Relaxed crystal structures

Co2PdNb4Se12 (C2/m), relaxed in r2SCAN+rVV10:
{"group": "C2/m", "cell": {"a": 13.026, "b": 3.41, "c": 19.236, "beta": 108.43}, "sites": [["Co", "4i", 0.2287, 0, 0.2828], ["Pd", "2a", 0, 0, 0], ["Nb", "4i", 0.2579, 0, 0.5947], ["Nb", "4i", 0.3784, 0, 0.8503], ["Se", "4i", 0.0369, 0, 0.8831], ["Se", "4i", 0.1284, 0, 0.453], ["Se", "4i", 0.1926, 0, 0.0733], ["Se", "4i", 0.1868, 0, 0.7648], ["Se", "4i", 0.378, 0, 0.3902], ["Se", "4i", 0.4019, 0, 0.7193]]}

KBaNb2Se6 (P-6m2), relaxed in r2SCAN+rVV10:
{"group": "P-6m2", "cell": {"a": 7.159, "c": 5.984}, "sites": [["K", "1d", "1/3", "2/3", 0.5], ["Ba", "1e", "2/3", "1/3", 0], ["Nb", "2g", 0, 0, 0.2532], ["Se", "3j", 0.1704, 0.8296, 0], ["Se", "3k", 0.8278, 0.1722, 0.5]]}

CsBaNb2Se6 (P-6m2), relaxed in r2SCAN+rVV10:
{"group": "P-6m2", "cell": {"a": 7.278, "c": 6.009}, "sites": [["Cs", "1d", "1/3", "2/3", 0.5], ["Ba", "1e", "2/3", "1/3", 0], ["Nb", "2g", 0, 0, 0.2534], ["Se", "3j", 0.1671, 0.8329, 0], ["Se", "3k", 0.8303, 0.1697, 0.5]]}

KBaNb2Se6 (Cm), relaxed in r2SCAN+rVV10:
{"group": "Cm", "cell": {"a": 12.349, "b": 7.17, "c": 6.016, "beta": 92.72}, "sites": [["K", "2a", 0, 0, 0], ["Ba", "2a", 0.3228, 0, 0.4981], ["Nb", "2a", 0.6404, 0, 0.2469], ["Nb", "2a", 0.6863, 0, 0.7564], ["Se", "2a", 0.4901, 0, 0.9661], ["Se", "2a", 0.8348, 0, 0.4963], ["Se", "4b", 0.0778, 0.248, 0.5022], ["Se", "4b", 0.2507, 0.2459, 0.0173]]}

Cs3Nb4Se12 (Cm), relaxed in r2SCAN+rVV10:
{"group": "Im", "cell": {"a": 12.838, "b": 7.517, "c": 12.25, "beta": 90.22}, "sites": [["Cs", "2a", 0.66, 0, 0.125], ["Cs", "2a", 0.6603, 0, 0.6263], ["Cs", "2a", 0.345, 0, 0.3757], ["Nb", "2a", 0.0339, 0, 0.9873], ["Nb", "2a", 0.9721, 0, 0.2377], ["Nb", "2a", 0.0301, 0, 0.4866], ["Nb", "2a", 0.9751, 0, 0.7358], ["Se", "2a", 0.1588, 0, 0.1426], ["Se", "2a", 0.8453, 0, 0.3897], ["Se", "2a", 0.1594, 0, 0.6402], ["Se", "2a", 0.8476, 0, 0.8893], ["Se", "4b", 0.9169, 0.2405, 0.1204], ["Se", "4b", 0.0867, 0.2411, 0.3711], ["Se", "4b", 0.9157, 0.2399, 0.6195], ["Se", "4b", 0.0917, 0.239, 0.8709]]}

Cs2BaNb4Se12 (Cm), relaxed in r2SCAN+rVV10:
{"group": "Im", "cell": {"a": 12.528, "b": 7.359, "c": 12.263, "beta": 89.45}, "sites": [["Ba", "2a", 0.66, 0, 0.125], ["Cs", "2a", 0.6603, 0, 0.6293], ["Cs", "2a", 0.3472, 0, 0.3783], ["Nb", "2a", 0.0354, 0, 0.9889], ["Nb", "2a", 0.9705, 0, 0.2413], ["Nb", "2a", 0.0334, 0, 0.4896], ["Nb", "2a", 0.9782, 0, 0.7412], ["Se", "2a", 0.1605, 0, 0.1431], ["Se", "2a", 0.8436, 0, 0.3949], ["Se", "2a", 0.1677, 0, 0.6409], ["Se", "2a", 0.8447, 0, 0.8934], ["Se", "4b", 0.9089, 0.2419, 0.1245], ["Se", "4b", 0.0926, 0.2479, 0.3759], ["Se", "4b", 0.9218, 0.249, 0.6251], ["Se", "4b", 0.0975, 0.2435, 0.8718]]}

KNbSe3 (Cmc21), relaxed in r2SCAN+rVV10:
{"group": "Cmc2_1", "cell": {"a": 7.254, "b": 12.299, "c": 6.106}, "sites": [["K", "4a", 0, 0.6557, 0.25], ["Nb", "4a", 0, 0.0323, 0.9762], ["Se", "4a", 0, 0.1639, 0.2808], ["Se", "8b", 0.2481, 0.9092, 0.2377]]}

Cs2TiNbSe6 (Cm), relaxed in r2SCAN+rVV10:
{"group": "Cm", "cell": {"a": 13.112, "b": 7.428, "c": 6.095, "beta": 90.37}, "sites": [["Cs", "2a", 0.66, 0, 0.25], ["Cs", "2a", 0.3339, 0, 0.7564], ["Nb", "2a", 0.0223, 0, 0.9757], ["Ti", "2a", 0.9762, 0, 0.4774], ["Se", "2a", 0.1512, 0, 0.2774], ["Se", "2a", 0.8447, 0, 0.7766], ["Se", "4b", 0.9128, 0.237, 0.2462], ["Se", "4b", 0.0792, 0.2436, 0.7403]]}

Cs2NbVSe6 (Cm), relaxed in r2SCAN:
{"group": "Cm", "cell": {"a": 13.211, "b": 7.664, "c": 6.038, "beta": 90.04}, "sites": [["Cs", "2a", 0.66, 0, 0.25], ["Cs", "2a", 0.3419, 0, 0.7592], ["Nb", "2a", 0.028, 0, 0.9764], ["V", "2a", 0.9699, 0, 0.4743], ["Se", "2a", 0.1474, 0, 0.2917], ["Se", "2a", 0.8512, 0, 0.7677], ["Se", "4b", 0.9163, 0.2275, 0.2568], ["Se", "4b", 0.0836, 0.2346, 0.7403]]}

TlNbSe3 (Cmc21), relaxed in r2SCAN:
{"group": "Cmc2_1", "cell": {"a": 7.273, "b": 12.443, "c": 6.132}, "sites": [["Tl", "4a", 0, 0.6494, 0.25], ["Nb", "4a", 0, 0.0311, 0.9828], ["Se", "4a", 0, 0.1614, 0.2883], ["Se", "8b", 0.2483, 0.9106, 0.2465]]}

K2TaNbSe6 (Cm), relaxed in r2SCAN+rVV10:
{"group": "Cm", "cell": {"a": 12.329, "b": 7.247, "c": 6.092, "beta": 90.61}, "sites": [["K", "2a", 0.656, 0, 0.25], ["K", "2a", 0.3409, 0, 0.7494], ["Nb", "2a", 0.0288, 0, 0.9792], ["Ta", "2a", 0.9685, 0, 0.4782], ["Se", "2a", 0.1625, 0, 0.2835], ["Se", "2a", 0.8336, 0, 0.7731], ["Se", "4b", 0.9084, 0.248, 0.2376], ["Se", "4b", 0.0867, 0.2479, 0.7377]]}

Rb2TaNbSe6 (Cm), relaxed in r2SCAN+rVV10:
{"group": "Cm", "cell": {"a": 12.584, "b": 7.359, "c": 6.124, "beta": 90.25}, "sites": [["Rb", "2a", 0.656, 0, 0.25], ["Rb", "2a", 0.3402, 0, 0.7509], ["Nb", "2a", 0.027, 0, 0.9734], ["Ta", "2a", 0.9699, 0, 0.4735], ["Se", "2a", 0.1578, 0, 0.2783], ["Se", "2a", 0.8378, 0, 0.7728], ["Se", "4b", 0.909, 0.2449, 0.2406], ["Se", "4b", 0.0858, 0.2448, 0.7382]]}

K2TaNbSe6 (Cm), relaxed in r2SCAN:
{"group": "Cm", "cell": {"a": 12.547, "b": 7.357, "c": 6.154, "beta": 90.99}, "sites": [["K", "2a", 0.656, 0, 0.25], ["K", "2a", 0.342, 0, 0.7461], ["Nb", "2a", 0.0287, 0, 0.9714], ["Ta", "2a", 0.9695, 0, 0.47], ["Se", "2a", 0.158, 0, 0.2823], ["Se", "2a", 0.839, 0, 0.7684], ["Se", "4b", 0.9086, 0.245, 0.2374], ["Se", "4b", 0.0874, 0.2449, 0.7395]]}

Rb2TiNbSe6 (Cm), relaxed in r2SCAN+rVV10:
{"group": "Cm", "cell": {"a": 12.67, "b": 7.179, "c": 6.075, "beta": 90.19}, "sites": [["Rb", "2a", 0.66, 0, 0.25], ["Rb", "2a", 0.3364, 0, 0.7581], ["Nb", "2a", 0.0258, 0, 0.9796], ["Ti", "2a", 0.9744, 0, 0.481], ["Se", "2a", 0.1576, 0, 0.2811], ["Se", "2a", 0.8402, 0, 0.7802], ["Se", "4b", 0.9106, 0.2448, 0.2456], ["Se", "4b", 0.0839, 0.2505, 0.7391]]}
